Relaxed structures: P63/mmc Zr(0001) on I4/mmm Gd2BiO2(001)

5 cells of Zr(0001) on 3 of Gd2BiO2(001), with [1-100] along [1-10]; the film is strained by +1.8% and −2.1% in the plane and +0.0% along its normal. The learned potential PET-MAD placed the film on the substrate, for up to three pairs of terminations. DFT then relaxed up to 6 Å on each side of the interface, with the rest of the substrate held and the rest of the film rigid, and the same atoms of each slab alone.

The interface (Bi6Gd12O12Zr25), relaxed in r2SCAN+rVV10:
55
Lattice="3.8821 3.8821 0 -7.7642 3.8821 0 0 0 38.4" pbc="T T F"
Gd -1.943 1.944 7.626
Gd 1.939 1.944 7.626
Gd -1.943 5.826 7.626
O -3.884 1.944 8.577
O -0.002 1.944 8.577
O -5.824 3.884 8.58
O -1.942 3.884 8.58
O 1.94 3.884 8.58
O -3.884 5.827 8.577
Gd -0.004 0.002 9.8
Gd -3.886 3.884 9.8
Gd -0.004 3.884 9.8
Bi -1.941 1.941 11.85
Bi 1.941 1.941 11.85
Bi -1.941 5.823 11.85
Gd -0.007 0.011 14.015
Gd -3.891 3.888 14.017
Gd -0.009 3.89 14.016
O 1.932 3.892 15.139
O -3.892 5.831 15.139
O -0.013 1.949 15.169
O -3.887 1.953 15.155
O -5.835 3.885 15.167
O -1.946 3.894 15.154
Gd -1.957 1.951 16.285
Gd 1.936 1.954 16.266
Gd -1.951 5.824 16.285
Bi 3.674 3.706 18.398
Bi -3.816 3.997 18.38
Bi 0.094 4.014 18.402
Zr 1.05 1.106 20.642
Zr -4.568 2.383 20.686
Zr -1.574 3.264 20.674
Zr 1.829 4.16 20.884
Zr -3.668 5.757 20.866
Zr 0.292 2.736 23.18
Zr -5.07 4.231 23.196
Zr -2.775 2.047 23.309
Zr 3.506 3.536 23.326
Zr -1.887 5.038 23.307
Zr 0.964 1.024 25.868
Zr -4.471 2.577 25.868
Zr -1.365 3.354 25.868
Zr 1.741 4.13 25.868
Zr -3.694 5.683 25.868
Zr -2.707 2.014 28.474
Zr 0.398 2.79 28.474
Zr 3.504 3.567 28.474
Zr -5.037 4.343 28.474
Zr -1.931 5.12 28.474
Zr 0.953 1.035 30.899
Zr -4.482 2.588 30.899
Zr -1.377 3.365 30.899
Zr 1.729 4.141 30.899
Zr -3.706 5.694 30.899

The strained slab of P63/mmc Zr(0001) alone (Zr25), relaxed in r2SCAN+rVV10:
25
Lattice="3.8821 3.8821 0 -7.7642 3.8821 0 0 0 24" pbc="T T F"
Zr 1.676 4.103 6.949
Zr 0.904 0.998 6.952
Zr -4.539 2.55 6.951
Zr -1.428 3.329 6.953
Zr -3.758 5.651 6.95
Zr -2.806 1.96 9.367
Zr 0.301 2.737 9.37
Zr 3.406 3.513 9.367
Zr -5.134 4.29 9.371
Zr -2.03 5.067 9.37
Zr 0.902 1.008 12.005
Zr -4.533 2.561 12.005
Zr -1.427 3.338 12.005
Zr 1.678 4.114 12.005
Zr -3.756 5.667 12.005
Zr -2.77 1.998 14.611
Zr 0.336 2.774 14.611
Zr 3.442 3.551 14.611
Zr -5.099 4.327 14.611
Zr -1.993 5.104 14.611
Zr 0.89 1.019 17.036
Zr -4.545 2.572 17.036
Zr -1.439 3.349 17.036
Zr 1.667 4.125 17.036
Zr -3.768 5.678 17.036

The interface (Bi6Gd12O12Zr25), relaxed in r2SCAN+rVV10:
55
Lattice="3.8821 3.8821 0 -7.7642 3.8821 0 0 0 38.4" pbc="T T F"
Bi -3.891 3.882 6.958
Bi -0.009 3.882 6.958
Bi 3.873 3.882 6.958
Gd -1.952 1.942 9.421
Gd 1.93 1.942 9.421
Gd -1.952 5.824 9.421
O -0.009 1.942 10.525
O -5.832 3.883 10.525
O -1.95 3.883 10.525
O 1.932 3.883 10.525
O -3.891 5.825 10.525
O -0.009 5.825 10.525
Gd -3.893 3.885 11.604
Gd -0.011 3.885 11.604
Gd 3.871 3.885 11.604
Bi -1.941 1.941 13.804
Bi 1.941 1.941 13.804
Bi -1.941 5.823 13.804
Gd -3.886 3.885 15.984
Gd -0.001 3.884 15.98
Gd 3.881 3.882 15.984
O -0.004 1.943 17.139
O -1.942 3.882 17.141
O -3.886 1.944 17.155
O -5.828 3.886 17.156
O 1.94 3.882 17.157
O -3.882 5.822 17.154
Gd -1.941 1.946 18.221
Gd 1.934 1.944 18.224
Gd -1.942 5.819 18.224
Zr -4.013 2.197 21.428
Zr -0.888 3.001 21.421
Zr 2.192 3.76 21.432
Zr -6.372 4.496 21.461
Zr -3.277 5.28 21.459
Zr -2.266 1.624 23.906
Zr 0.831 2.396 23.909
Zr -4.604 3.927 23.923
Zr -1.488 4.722 23.911
Zr -3.841 7.041 23.922
Zr -4.001 2.22 26.519
Zr -0.895 2.996 26.519
Zr 2.21 3.773 26.519
Zr -6.33 4.549 26.519
Zr -3.225 5.325 26.519
Zr -2.238 1.657 29.125
Zr 0.868 2.433 29.125
Zr -4.567 3.986 29.125
Zr -1.461 4.762 29.125
Zr -3.791 7.091 29.125
Zr -4.013 2.231 31.55
Zr -0.907 3.007 31.55
Zr 2.199 3.783 31.55
Zr -6.342 4.56 31.55
Zr -3.236 5.336 31.55
